Relaxed surfaces of SnPt3S (Pm-3m)

Miller indices refer to the conventional cell with roughly a = 4.5 Å. A slab's termination, or an adsorbate's site, needn't be the most stable one. Unless it was free, the lattice is the bulk crystal's, which may come from another functional.

A (100) slab (18 Pt, 6 S and 6 Sn atoms), relaxed in r2SCAN with the first 14 atoms held:
30
Lattice="6.4735 0 0 0 6.4735 0 0 0 28.0123" pbc="T T F"
Sn 0 0 11.717
Pt 3.237 0 11.717
Pt 0 3.237 11.717
Sn 3.237 3.237 11.717
S 3.237 0 14.006
Pt 1.618 1.618 14.006
Pt 4.855 1.618 14.006
S 0 3.237 14.006
Pt 1.618 4.855 14.006
Pt 4.855 4.855 14.006
Sn 0 0 16.295
Pt 3.237 0 16.295
Pt 0 3.237 16.295
Sn 3.237 3.237 16.295
Pt 3.237 0 7.199
Sn 0 0 8.119
S 0 3.237 9.177
S 3.237 0 9.297
Pt 1.588 1.588 10.004
Pt 4.885 1.588 10.004
Pt 1.588 4.885 10.004
Pt 4.885 4.885 10.004
Pt 1.649 1.649 18.008
Pt 4.825 1.649 18.008
Pt 1.649 4.825 18.008
Pt 4.825 4.825 18.008
S 0 3.237 18.716
S 3.237 0 18.835
Sn 3.237 3.237 19.894
Pt 0 3.237 20.813

A (100) slab (9 Pt, 3 S and 3 Sn atoms), relaxed in r2SCAN with the first 5 atoms held:
15
Lattice="4.5774 0 0 0 4.5774 0 0 0 25.7236" pbc="T T F"
Pt 2.289 0 11.717
Pt 0 2.289 11.717
S 2.289 2.289 11.717
Sn 0 0 14.006
Pt 2.289 2.289 14.006
S 2.289 2.289 6.95
Pt 2.289 0 7.816
Pt 0 2.289 7.816
Sn 0 0 9.43
Pt 2.289 2.289 9.38
Pt 2.289 0 15.794
Pt 0 2.289 15.794
S 2.289 2.289 16.49
Sn 0 0 17.933
Pt 2.289 2.289 18.641
